Relaxed structures from a DFT study of these cases:
- an In vacancy with added H near the interface of amorphous Al2O3 on bixbyite In2O3(001)
- an In vacancy near the interface of amorphous Al2O3 on bixbyite In2O3(001)

They can include metastable forms and reference structures, such as a clean host or a free molecule. Learned potentials proposed many of the starting structures, and made any amorphous part.

A periodic cell (Al44HIn47O138, charge -1, net moment 1 μB), relaxed in r2SCAN:
230
Lattice="10.1571 0 0 0 10.1571 0 0 0 26.5713" pbc="T T T"
O 6.55 4.006 0.126
O 1.946 4.513 0.185
O 3.867 9.408 0.329
In 2.643 7.714 0.927
In 0.091 4.93 1.036
In 7.875 2.661 1.144
In 7.594 7.71 1.146
In 0.203 9.79 1.077
In 2.707 2.795 1.186
In 5.306 5.391 1.193
In 5.262 0.527 1.259
O 9.306 1.208 2.094
O 1.183 6.409 2.123
O 6.304 9.064 2.129
O 4.198 3.998 2.211
O 3.991 6.758 2.298
O 1.717 9.127 2.406
O 3.643 1.317 2.525
O 8.753 4.12 2.472
O 6.762 6.292 2.5
O 9.067 8.622 2.465
O 6.492 1.702 2.624
O 1.366 3.615 2.635
In 7.823 0.096 3.335
In 2.65 5.219 3.303
In 9.983 2.661 3.678
In 0.486 7.738 3.655
In 5.509 7.723 3.656
In 4.909 2.657 3.757
In 2.66 0.135 3.983
In 7.787 5.203 4.045
O 4.004 8.7 4.742
O 1.356 1.693 4.814
O 6.447 3.654 4.811
O 9.104 6.792 4.798
O 6.786 9.163 4.849
O 8.749 1.256 4.861
O 3.655 4.123 4.88
O 1.738 6.35 4.862
O 9.207 4.022 5.243
O 6.322 6.419 5.222
O 1.254 9.101 5.208
O 4.096 1.31 5.26
In 0.174 0.502 6.238
In 2.687 2.691 6.228
In 7.791 2.688 6.239
In 5.223 4.88 6.229
In 0.167 5.572 6.219
In 2.685 7.764 6.221
In 7.754 7.759 6.214
In 5.23 9.953 6.208
O 6.345 1.35 7.168
O 1.279 4.049 7.154
O 4.114 6.429 7.197
O 9.19 9.11 7.163
O 6.802 4.121 7.542
O 3.65 9.203 7.544
O 1.73 1.277 7.584
O 9.143 1.718 7.634
O 4.06 3.637 7.62
O 8.746 6.357 7.557
O 1.356 6.809 7.636
O 6.417 8.737 7.621
In 7.769 0.166 8.388
In 2.71 5.216 8.448
In 9.989 7.799 8.735
In 5.569 2.698 8.78
In 0.524 2.761 8.811
In 4.87 7.798 8.767
In 2.688 0.183 9.126
In 7.791 5.21 9.09
O 9.044 3.643 9.766
O 6.464 6.837 9.847
O 6.802 1.261 9.926
O 4.03 1.737 9.947
O 1.883 3.997 9.875
O 1.336 8.758 9.879
O 8.728 9.208 9.934
O 3.688 6.387 9.966
O 6.356 4.066 10.31
O 9.13 6.516 10.309
O 4.087 9.145 10.331
O 1.255 1.35 10.37
In 7.854 2.709 11.208
In 5.188 0.554 11.328
In 5.275 5.621 11.305
In 2.654 7.787 11.309
In 7.71 7.846 11.321
In 0.134 10.013 11.309
In 2.636 2.744 11.363
H 9.439 4.657 12.086
O 4.165 4.071 12.213
O 6.286 9.173 12.249
O 9.218 1.427 12.393
O 1.277 6.493 12.382
O 6.481 1.865 12.595
O 8.807 4.168 12.642
O 6.845 6.379 12.627
O 4.063 6.9 12.697
O 9.093 8.821 12.659
O 1.692 9.262 12.653
O 3.689 1.317 12.852
O 1.615 3.507 13.055
In 7.692 0.202 13.431
In 2.708 5.293 13.395
In 4.958 2.805 13.788
In 0.428 7.763 13.776
In 10.088 2.748 13.938
In 5.511 7.801 13.932
In 7.927 5.382 14.21
In 2.568 0.117 14.26
O 4.13 4.522 14.898
O 8.961 7.043 14.911
O 6.975 9.035 14.876
O 6.762 3.639 15.006
O 4.162 9.122 15.02
O 8.701 1.173 15.208
O 5.815 1.346 15.176
O 1.088 1.399 15.153
O 2.124 6.278 15.28
O 6.215 6.284 15.289
O 9.393 4.192 15.355
O 1.131 8.906 15.455
Al 7.284 2.082 15.768
Al 7.964 8.108 15.929
Al 10.15 0.184 16.116
Al 4.787 0.252 16.06
Al 5.837 4.762 16.068
O 3.376 1.26 16.349
Al 3.101 5.006 16.317
O 1.674 3.909 16.441
Al 1.707 7.382 16.648
Al 0.113 4.808 16.743
Al 1.911 2.119 16.787
O 9.118 9.076 16.917
O 4.623 4.095 17.195
O 7.396 4.902 17.314
O 0.189 6.529 17.255
O 7.02 7.688 17.359
O 7.337 2.118 17.541
O 5.646 10.025 17.518
O 0.602 1.106 17.57
O 3.049 6.278 17.61
O 1.418 8.576 18.006
Al 7.396 6.315 18.336
Al 9.82 8.112 18.328
Al 7.98 3.568 18.363
O 9.775 3.99 18.352
Al 5.849 8.476 18.465
O 2.395 2.815 18.551
Al 4.123 3.223 18.612
Al 6.538 0.895 18.702
O 4.177 8.255 18.956
O 5.896 6.493 19.217
Al 0.706 0.702 19.299
Al 3.821 6.432 19.297
Al 2.56 8.758 19.307
O 4.998 1.833 19.4
O 8.722 6.949 19.396
Al 1.058 3.591 19.474
O 6.803 9.443 19.577
O 9.708 9.501 19.634
O 6.899 3.93 19.696
O 4.178 4.58 19.731
O 2.404 0.279 19.8
O 7.694 1.454 20.045
O 2.194 7.252 20.125
O 0.246 2.177 20.21
O 1.783 4.713 20.636
Al 5.884 5.279 20.598
Al 8.196 9.862 20.664
Al 3.926 1.002 20.78
Al 6.48 2.569 20.907
O 4.381 6.359 21.203
Al 8.479 6.818 21.208
Al 1.544 6.308 21.45
O 3.08 2.421 21.54
Al 3.607 4.211 21.495
Al 9.283 2.282 21.633
O 5.543 1.21 21.741
O 7.239 5.716 21.682
O 5.426 3.926 21.783
O 7.835 8.396 21.789
O 3.725 9.484 21.777
O 9.98 6.173 21.936
O 9.13 0.543 22.042
O 7.764 2.988 22.085
Al 3.989 7.725 22.223
O 0.193 3.389 22.578
O 2.343 7.302 22.752
O 1.457 0.929 22.945
Al 1.876 2.801 22.918
Al 6.89 4.226 23.078
O 2.782 4.468 23.066
Al 2.912 10.142 23.193
Al 10.132 0.046 23.405
Al 9.925 4.981 23.356
Al 6.913 8.296 23.352
Al 5.706 1.175 23.485
O 5.194 7.757 23.531
O 0.092 8.536 23.931
O 6.878 10.015 23.995
O 4.082 0.901 24.123
O 8.401 4.688 24.121
O 6.09 5.392 24.146
O 6.147 2.722 24.163
O 7.933 7.369 24.421
O 0.86 5.835 24.486
Al 1.732 7.633 24.484
O 2.497 9.283 24.619
O 1.688 2.996 24.689
O 9.469 1.01 24.793
Al 4.835 6.357 24.908
Al 2.406 4.775 25.023
Al 7.473 5.783 25.248
O 3.127 6.761 25.345
Al 7.902 0.327 25.394
Al 9.434 7.754 25.388
O 4.199 4.587 25.543
Al 0.451 2.175 25.612
Al 5.318 3.216 25.634
Al 3.21 0.413 25.746
O 6.041 6.734 26.279
O 0.872 8.027 26.295
O 8.598 9.121 26.313
O 4.224 1.95 26.433
O 6.914 1.165 26.517
O 8.791 6.316 26.515
O 1.575 1.08 26.554
O 9.575 3.177 26.559

A periodic cell (Al44HIn47O138, charge -1, net moment 1 μB), relaxed in r2SCAN:
230
Lattice="10.1571 0 0 0 10.1571 0 0 0 26.5713" pbc="T T T"
O 6.569 4.008 0.121
O 1.962 4.51 0.185
O 3.881 9.405 0.323
In 2.656 7.712 0.93
In 0.107 4.926 1.038
In 7.889 2.659 1.144
In 7.608 7.706 1.146
In 0.216 9.787 1.077
In 2.722 2.791 1.186
In 5.32 5.388 1.193
In 5.275 0.523 1.256
O 9.318 1.203 2.085
O 1.197 6.406 2.121
O 6.317 9.06 2.125
O 4.212 3.993 2.211
O 4.005 6.753 2.296
O 1.73 9.122 2.403
O 3.657 1.312 2.522
O 8.767 4.117 2.471
O 6.776 6.287 2.499
O 9.08 8.617 2.463
O 6.504 1.698 2.618
O 1.379 3.611 2.632
In 7.834 0.091 3.331
In 2.664 5.213 3.305
In 9.997 2.657 3.676
In 0.496 7.729 3.657
In 5.524 7.718 3.658
In 4.921 2.65 3.758
In 2.674 0.129 3.981
In 7.8 5.198 4.047
O 4.016 8.693 4.737
O 8.76 1.254 4.846
O 1.37 1.686 4.809
O 6.46 3.648 4.806
O 9.114 6.785 4.804
O 6.799 9.155 4.845
O 3.667 4.114 4.883
O 1.747 6.339 4.862
O 9.22 4.017 5.243
O 6.334 6.413 5.222
O 1.268 9.091 5.201
O 4.109 1.303 5.259
In 0.182 0.488 6.224
In 2.699 2.682 6.233
In 7.804 2.681 6.236
In 5.235 4.871 6.232
In 0.173 5.566 6.226
In 2.698 7.754 6.215
In 7.763 7.751 6.221
In 5.245 9.947 6.207
O 6.359 1.345 7.165
O 1.288 4.039 7.159
O 4.124 6.42 7.192
O 9.2 9.098 7.153
O 6.814 4.122 7.534
O 3.663 9.19 7.535
O 1.737 1.269 7.577
O 9.156 1.692 7.603
O 4.068 3.631 7.633
O 8.758 6.354 7.583
O 1.365 6.803 7.632
O 6.429 8.737 7.621
In 7.783 0.169 8.399
In 2.715 5.21 8.442
In 9.991 7.796 8.728
In 0.505 2.744 8.804
In 5.609 2.697 8.777
In 4.891 7.782 8.761
In 2.693 0.163 9.104
In 7.818 5.187 9.106
O 9 3.573 9.709
O 6.486 6.817 9.829
O 6.819 1.268 9.938
O 4.048 1.718 9.912
O 1.846 4.014 9.883
O 1.344 8.748 9.87
O 8.738 9.183 9.921
O 3.682 6.388 9.956
O 6.35 4.063 10.316
O 4.099 9.145 10.32
O 1.266 1.334 10.359
O 9.244 6.464 10.357
H 9.891 6.014 10.934
In 5.216 0.55 11.302
In 2.681 2.718 11.277
In 7.878 2.757 11.273
In 5.275 5.618 11.279
In 2.67 7.798 11.296
In 7.721 7.814 11.293
In 0.129 9.988 11.3
O 4.116 4.07 12.169
O 6.278 9.149 12.236
O 1.273 6.47 12.348
O 9.195 1.335 12.382
O 6.433 1.839 12.602
O 6.828 6.377 12.617
O 9.094 8.757 12.647
O 4.072 6.907 12.679
O 1.687 9.229 12.651
O 3.609 1.365 12.847
O 8.719 4.012 12.772
O 1.484 3.52 12.971
In 7.676 0.158 13.408
In 2.723 5.339 13.357
In 4.942 2.801 13.806
In 0.419 7.725 13.779
In 5.516 7.779 13.934
In 9.908 2.726 13.969
In 7.918 5.324 14.158
In 2.539 0.113 14.254
O 3.865 4.341 14.81
O 8.946 6.993 14.917
O 6.984 8.994 14.873
O 4.141 9.106 15.009
O 1.064 1.448 15.126
O 6.714 3.606 15.085
O 8.672 1.143 15.215
O 5.792 1.298 15.173
O 6.126 6.196 15.273
O 2.124 6.32 15.262
O 1.102 8.931 15.438
O 9.345 4.167 15.454
Al 7.246 2.038 15.783
Al 7.997 8.097 15.931
Al 4.754 0.227 16.066
Al 10.141 0.196 16.108
Al 6.002 4.761 16.233
O 3.343 1.239 16.348
Al 3.09 5.005 16.282
O 1.65 3.937 16.486
Al 1.716 7.387 16.65
Al 1.896 2.141 16.769
Al 0.095 4.816 16.788
O 9.123 9.08 16.927
O 4.631 4.114 17.153
O 0.193 6.547 17.274
O 7.035 7.655 17.344
O 7.447 4.905 17.384
O 5.636 10.004 17.517
O 0.596 1.121 17.561
O 7.328 2.111 17.553
O 3.047 6.272 17.597
O 1.443 8.596 17.993
Al 9.848 8.129 18.335
Al 8.014 3.528 18.41
O 9.785 4.001 18.408
Al 7.451 6.337 18.382
Al 5.862 8.452 18.461
O 2.41 2.812 18.551
Al 4.134 3.228 18.586
Al 6.531 0.881 18.702
O 4.188 8.235 18.957
O 5.935 6.504 19.232
Al 0.727 0.713 19.289
Al 3.803 6.421 19.291
Al 2.577 8.763 19.305
O 5.001 1.833 19.385
O 8.762 6.974 19.424
Al 1.086 3.591 19.489
O 6.825 9.432 19.563
O 9.731 9.514 19.633
O 6.904 3.922 19.706
O 4.2 4.582 19.709
O 2.422 0.284 19.792
O 7.699 1.454 20.035
O 2.187 7.257 20.115
O 0.267 2.175 20.219
O 1.815 4.721 20.641
Al 5.896 5.28 20.597
Al 8.213 9.865 20.657
Al 3.933 1.01 20.772
Al 6.492 2.569 20.911
O 4.374 6.347 21.198
Al 8.497 6.825 21.23
O 3.092 2.428 21.534
Al 3.619 4.222 21.492
Al 1.555 6.316 21.452
Al 9.307 2.283 21.645
O 5.552 1.21 21.734
O 7.253 5.717 21.681
O 5.437 3.928 21.781
O 7.847 8.403 21.792
O 3.736 9.481 21.769
O 9.996 6.17 21.944
O 9.142 0.543 22.041
O 7.781 2.986 22.084
Al 4.002 7.723 22.22
O 0.215 3.392 22.581
O 2.356 7.305 22.75
O 1.471 0.928 22.94
Al 1.899 2.801 22.922
Al 6.904 4.225 23.079
O 2.804 4.465 23.073
Al 2.924 10.138 23.187
Al 10.147 0.044 23.404
Al 9.943 4.979 23.364
Al 6.925 8.3 23.355
Al 5.716 1.175 23.481
O 5.208 7.755 23.523
O 0.105 8.534 23.928
O 6.888 10.017 23.994
O 4.092 0.901 24.116
O 8.415 4.685 24.121
O 6.105 5.391 24.143
O 6.159 2.722 24.157
O 7.947 7.367 24.417
O 0.878 5.833 24.488
Al 1.746 7.631 24.487
O 2.51 9.282 24.615
O 1.704 2.991 24.691
O 9.483 1.01 24.79
Al 4.85 6.353 24.91
Al 2.425 4.773 25.025
Al 7.486 5.78 25.25
O 3.143 6.758 25.341
Al 7.915 0.328 25.393
Al 9.446 7.753 25.387
O 4.218 4.585 25.547
Al 0.466 2.172 25.614
Al 5.335 3.212 25.634
Al 3.222 0.411 25.744
O 6.055 6.732 26.277
O 0.887 8.024 26.29
O 8.61 9.12 26.31
O 4.238 1.947 26.429
O 6.925 1.169 26.51
O 8.805 6.315 26.512
O 1.589 1.076 26.552
O 9.588 3.177 26.555

A periodic cell (Al44HIn47O138), relaxed in r2SCAN:
230
Lattice="10.1571 0 0 0 10.1571 0 0 0 26.5713" pbc="T T T"
O 6.618 4.075 0.064
O 2.011 4.511 0.164
O 3.895 9.408 0.318
In 2.656 7.728 0.925
In 0.13 4.944 1.034
In 7.909 2.687 1.137
In 0.214 9.792 1.07
In 2.735 2.777 1.192
In 5.322 5.409 1.197
In 7.612 7.721 1.158
In 5.286 0.532 1.256
O 9.325 1.224 2.083
O 1.212 6.414 2.107
O 6.322 9.078 2.132
O 4.233 3.994 2.194
O 4.004 6.766 2.298
O 1.735 9.134 2.396
O 3.673 1.316 2.527
O 8.778 4.136 2.464
O 6.775 6.3 2.499
O 9.086 8.64 2.461
O 6.521 1.726 2.608
O 1.388 3.627 2.612
In 7.843 0.113 3.334
In 2.679 5.226 3.3
In 0.504 7.743 3.645
In 10.007 2.672 3.674
In 5.523 7.734 3.663
In 4.942 2.664 3.756
In 2.681 0.135 3.982
In 7.806 5.216 4.046
O 4.017 8.707 4.744
O 1.377 1.698 4.801
O 6.47 3.666 4.822
O 1.752 6.352 4.849
O 9.118 6.807 4.775
O 6.802 9.18 4.843
O 8.771 1.266 4.867
O 3.687 4.131 4.868
O 9.229 4.028 5.231
O 6.338 6.431 5.22
O 1.265 9.104 5.196
O 4.128 1.317 5.255
In 0.183 0.495 6.228
In 2.722 2.697 6.206
In 7.814 2.703 6.241
In 5.249 4.893 6.237
In 0.178 5.583 6.207
In 2.687 7.768 6.217
In 7.776 7.785 6.205
In 5.253 9.961 6.215
O 1.302 4.043 7.134
O 6.375 1.361 7.177
O 4.117 6.431 7.187
O 9.201 9.129 7.179
O 1.764 1.258 7.547
O 8.742 6.353 7.502
O 3.661 9.204 7.535
O 4.08 3.646 7.623
O 6.841 4.133 7.568
O 1.351 6.811 7.628
O 6.43 8.749 7.625
O 9.161 1.76 7.664
In 7.781 0.18 8.414
In 2.705 5.228 8.434
In 0.598 2.701 8.746
In 5.596 2.712 8.788
In 4.859 7.801 8.756
In 9.964 7.768 8.773
In 2.698 0.164 9.115
In 7.763 5.315 9.091
O 6.839 1.325 9.949
O 4.049 1.725 9.933
O 9.184 3.723 9.871
O 1.864 3.981 9.858
O 6.39 6.849 9.853
O 1.34 8.76 9.87
O 8.733 9.247 9.946
O 3.646 6.39 9.959
O 1.269 1.338 10.342
O 6.409 4.088 10.304
O 9.118 6.497 10.269
O 4.089 9.147 10.331
H 9.714 4.306 10.451
In 5.198 0.536 11.332
In 2.655 2.714 11.346
In 7.801 2.749 11.333
In 5.249 5.616 11.285
In 2.654 7.801 11.302
In 7.757 7.788 11.287
In 0.131 10.002 11.302
O 4.166 4.046 12.178
O 6.302 9.133 12.225
O 9.198 1.363 12.364
O 1.313 6.505 12.382
O 6.417 1.798 12.635
O 6.8 6.374 12.633
O 4.055 6.888 12.688
O 9.102 8.776 12.662
O 1.687 9.251 12.653
O 8.668 4.006 12.761
O 3.649 1.317 12.851
O 1.553 3.518 12.975
In 7.697 0.151 13.418
In 2.696 5.276 13.375
In 4.929 2.788 13.83
In 0.424 7.738 13.79
In 10.003 2.785 13.905
In 5.499 7.79 13.928
In 7.922 5.317 14.166
In 2.531 0.123 14.27
O 3.968 4.42 14.841
O 8.928 7.01 14.902
O 6.963 8.996 14.879
O 4.135 9.1 15.013
O 1.045 1.444 15.134
O 6.718 3.605 15.081
O 8.666 1.127 15.207
O 5.786 1.304 15.197
O 6.147 6.216 15.282
O 2.106 6.305 15.274
O 9.367 4.182 15.421
O 1.097 8.928 15.45
Al 7.258 2.038 15.779
Al 7.977 8.097 15.937
Al 4.748 0.222 16.072
Al 10.118 0.203 16.106
Al 5.958 4.749 16.207
O 3.331 1.235 16.333
Al 3.09 5.014 16.297
O 1.658 3.93 16.475
Al 1.701 7.39 16.652
Al 1.881 2.132 16.768
Al 0.101 4.817 16.777
O 9.106 9.076 16.93
O 4.618 4.108 17.174
O 0.173 6.547 17.268
O 7.011 7.651 17.346
O 7.422 4.898 17.368
O 5.62 10.001 17.529
O 0.582 1.117 17.566
O 7.33 2.106 17.553
O 3.036 6.277 17.607
O 1.425 8.589 18.005
Al 9.829 8.127 18.34
Al 8.001 3.534 18.4
O 9.778 3.999 18.393
Al 7.428 6.323 18.376
Al 5.846 8.451 18.473
O 2.395 2.809 18.553
Al 4.118 3.225 18.598
Al 6.529 0.878 18.701
O 4.174 8.235 18.974
O 5.919 6.502 19.241
Al 0.712 0.709 19.293
Al 3.791 6.422 19.299
Al 2.56 8.76 19.313
O 4.997 1.837 19.395
O 8.737 6.962 19.426
Al 1.068 3.588 19.488
O 6.817 9.428 19.567
O 9.717 9.508 19.641
O 6.904 3.932 19.711
O 4.183 4.581 19.718
O 2.409 0.283 19.799
O 7.69 1.451 20.041
O 2.175 7.253 20.129
O 0.252 2.174 20.224
Al 5.878 5.277 20.6
O 1.794 4.714 20.652
Al 8.2 9.861 20.663
Al 3.92 1.006 20.773
Al 6.475 2.563 20.904
O 4.361 6.341 21.212
Al 8.472 6.817 21.232
O 3.079 2.426 21.54
Al 3.603 4.222 21.492
Al 1.529 6.311 21.456
Al 9.284 2.278 21.641
O 5.538 1.203 21.736
O 7.221 5.718 21.713
O 5.42 3.922 21.783
O 7.832 8.397 21.802
O 3.722 9.476 21.778
O 9.968 6.161 21.951
O 9.121 0.541 22.051
O 7.761 2.985 22.083
Al 3.977 7.72 22.218
O 0.189 3.384 22.596
O 2.332 7.3 22.759
O 1.455 0.923 22.943
Al 1.878 2.793 22.912
Al 6.876 4.217 23.069
O 2.793 4.466 23.078
Al 2.91 10.137 23.191
Al 10.131 0.04 23.406
Al 9.904 4.972 23.37
Al 6.923 8.296 23.365
Al 5.706 1.169 23.478
O 5.194 7.757 23.531
O 0.074 8.527 23.934
O 6.878 10.014 24.006
O 4.085 0.892 24.123
O 8.369 4.679 24.129
O 6.148 2.72 24.151
O 6.041 5.37 24.167
O 7.908 7.33 24.437
O 0.854 5.817 24.494
Al 1.719 7.633 24.491
O 2.491 9.282 24.621
O 1.712 2.984 24.686
O 9.482 1.01 24.803
Al 4.841 6.441 24.907
Al 2.417 4.768 24.976
Al 7.453 5.726 25.313
O 3.128 6.759 25.337
Al 7.908 0.338 25.395
Al 9.414 7.742 25.389
Al 0.477 2.168 25.608
Al 5.358 3.204 25.641
O 4.219 4.578 25.55
Al 3.225 0.409 25.74
O 6.031 6.755 26.285
O 0.868 8.019 26.291
O 8.589 9.122 26.311
O 4.255 1.954 26.435
O 6.93 1.215 26.502
O 8.793 6.31 26.533
O 1.6 1.081 26.558
O 9.625 3.204 26.551

A periodic cell (Al44HIn47O138), relaxed in r2SCAN:
230
Lattice="10.1571 0 0 0 10.1571 0 0 0 26.5713" pbc="T T T"
O 6.604 4.067 0.075
O 1.998 4.516 0.168
O 3.882 9.41 0.324
In 2.647 7.728 0.928
In 0.118 4.944 1.035
In 7.897 2.683 1.138
In 0.204 9.791 1.067
In 2.723 2.783 1.191
In 5.31 5.406 1.198
In 7.6 7.719 1.153
In 5.275 0.535 1.256
O 9.315 1.222 2.078
O 1.201 6.412 2.116
O 6.311 9.077 2.128
O 4.214 4.001 2.212
O 3.993 6.765 2.302
O 1.721 9.135 2.4
O 3.658 1.321 2.53
O 8.769 4.134 2.469
O 6.765 6.299 2.497
O 9.073 8.637 2.459
O 6.503 1.726 2.61
O 1.379 3.625 2.62
In 7.828 0.11 3.326
In 2.664 5.226 3.311
In 0.488 7.741 3.645
In 9.991 2.673 3.672
In 5.512 7.736 3.659
In 4.92 2.664 3.764
In 2.662 0.148 3.98
In 7.796 5.216 4.044
O 4.004 8.72 4.735
O 8.749 1.272 4.846
O 1.36 1.711 4.821
O 6.452 3.671 4.813
O 9.107 6.802 4.775
O 6.789 9.179 4.843
O 3.662 4.13 4.901
O 1.736 6.348 4.866
O 9.225 4.025 5.247
O 6.324 6.431 5.214
O 1.252 9.111 5.191
O 4.096 1.329 5.268
In 0.158 0.491 6.213
In 2.693 2.704 6.24
In 7.782 2.704 6.236
In 5.237 4.898 6.243
In 0.16 5.582 6.224
In 2.68 7.789 6.207
In 7.76 7.771 6.205
In 5.238 9.968 6.205
O 6.333 1.373 7.174
O 1.281 4.057 7.238
O 4.119 6.459 7.17
O 9.188 9.113 7.167
O 8.738 6.352 7.509
O 3.65 9.22 7.534
O 1.719 1.291 7.58
O 9.123 1.703 7.598
O 6.801 4.141 7.554
O 1.349 6.831 7.627
O 6.42 8.754 7.615
O 4.026 3.676 7.682
In 7.753 0.178 8.402
In 2.707 5.283 8.402
In 0.472 2.698 8.772
In 5.592 2.731 8.803
In 4.874 7.81 8.757
In 9.959 7.793 8.762
In 2.7 0.192 9.111
In 7.828 5.253 9.114
O 9.044 3.608 9.721
O 6.412 6.837 9.841
O 6.804 1.301 9.934
O 3.643 6.39 9.945
O 1.347 8.791 9.863
O 8.733 9.26 9.937
O 4.015 1.767 9.956
O 1.758 4.144 10.016
O 1.271 1.399 10.346
O 6.383 4.086 10.317
O 9.152 6.521 10.269
O 4.102 9.167 10.318
H 1.133 4.669 10.548
In 5.23 0.548 11.319
In 7.881 2.774 11.284
In 5.266 5.617 11.28
In 2.676 7.827 11.3
In 7.764 7.786 11.283
In 0.143 10.011 11.294
In 2.667 2.65 11.438
O 4.16 4.046 12.179
O 6.319 9.137 12.22
O 9.232 1.362 12.365
O 1.347 6.496 12.351
O 6.464 1.819 12.603
O 6.819 6.37 12.626
O 9.119 8.776 12.647
O 1.705 9.264 12.644
O 4.08 6.894 12.674
O 8.685 3.994 12.787
O 3.692 1.302 12.875
O 1.576 3.531 13
In 7.717 0.164 13.407
In 2.728 5.287 13.389
In 4.983 2.797 13.817
In 0.438 7.729 13.765
In 10.021 2.786 13.915
In 5.528 7.793 13.919
In 7.941 5.316 14.17
In 2.55 0.109 14.283
O 4.044 4.46 14.856
O 8.955 7.006 14.893
O 6.991 9.001 14.867
O 4.159 9.092 15.013
O 1.062 1.435 15.132
O 6.729 3.603 15.077
O 8.685 1.127 15.206
O 5.813 1.3 15.183
O 6.19 6.234 15.278
O 2.119 6.297 15.267
O 9.37 4.166 15.441
O 1.112 8.916 15.438
Al 7.28 2.041 15.78
Al 7.989 8.085 15.927
Al 4.771 0.223 16.063
Al 10.13 0.195 16.102
Al 5.933 4.752 16.173
O 3.347 1.23 16.325
Al 3.107 5.01 16.302
O 1.677 3.924 16.463
Al 1.71 7.386 16.644
Al 1.896 2.125 16.768
Al 0.118 4.809 16.781
O 9.12 9.066 16.922
O 4.622 4.102 17.182
O 0.189 6.539 17.266
O 7.018 7.658 17.343
O 7.41 4.897 17.357
O 5.634 10.008 17.524
O 0.594 1.109 17.561
O 7.343 2.104 17.554
O 3.05 6.279 17.602
O 1.431 8.586 17.998
Al 9.835 8.119 18.334
Al 8.001 3.544 18.389
O 9.784 3.998 18.393
Al 7.421 6.321 18.364
Al 5.852 8.457 18.466
O 2.399 2.806 18.552
Al 4.123 3.223 18.605
Al 6.539 0.881 18.703
O 4.181 8.241 18.969
O 5.915 6.498 19.234
Al 0.715 0.704 19.29
Al 3.806 6.425 19.296
Al 2.565 8.758 19.306
O 5.003 1.835 19.398
O 8.735 6.955 19.416
Al 1.072 3.583 19.49
O 6.822 9.428 19.566
O 9.72 9.502 19.637
O 6.907 3.928 19.709
O 4.184 4.58 19.723
O 2.413 0.279 19.797
O 7.695 1.447 20.049
O 2.183 7.251 20.123
O 0.254 2.168 20.221
Al 5.88 5.274 20.598
O 1.795 4.711 20.654
Al 8.204 9.857 20.663
Al 3.921 1.004 20.775
Al 6.476 2.56 20.906
O 4.368 6.345 21.21
Al 8.472 6.814 21.224
Al 1.53 6.311 21.449
O 3.078 2.423 21.54
Al 3.603 4.219 21.495
Al 9.281 2.274 21.635
O 5.538 1.202 21.739
O 7.223 5.715 21.71
O 5.421 3.921 21.784
O 7.833 8.393 21.799
O 3.722 9.477 21.781
O 9.969 6.162 21.945
O 9.125 0.537 22.05
O 7.761 2.982 22.087
Al 3.978 7.72 22.218
O 0.187 3.383 22.591
O 2.332 7.298 22.755
O 1.455 0.924 22.949
Al 1.875 2.794 22.914
Al 6.876 4.216 23.07
O 2.795 4.462 23.081
Al 2.909 10.137 23.193
Al 10.13 0.04 23.409
Al 9.904 4.972 23.364
Al 6.921 8.293 23.361
Al 5.704 1.168 23.481
O 5.193 7.755 23.532
O 0.073 8.527 23.935
O 6.876 10.011 24.004
O 4.083 0.892 24.128
O 8.371 4.679 24.128
O 6.145 2.719 24.155
O 6.042 5.369 24.167
O 7.907 7.332 24.436
O 0.851 5.819 24.491
Al 1.717 7.632 24.487
O 2.489 9.28 24.622
O 1.702 2.988 24.688
O 9.476 1.009 24.804
Al 4.838 6.434 24.907
Al 2.412 4.771 24.981
Al 7.453 5.731 25.305
O 3.124 6.758 25.336
Al 7.903 0.335 25.395
Al 9.414 7.74 25.389
Al 0.467 2.17 25.609
Al 5.349 3.205 25.641
O 4.213 4.58 25.556
Al 3.216 0.41 25.742
O 6.027 6.752 26.285
O 0.864 8.018 26.294
O 8.585 9.119 26.309
O 4.245 1.957 26.439
O 6.923 1.207 26.505
O 8.789 6.308 26.532
O 1.591 1.083 26.558
O 9.613 3.203 26.555
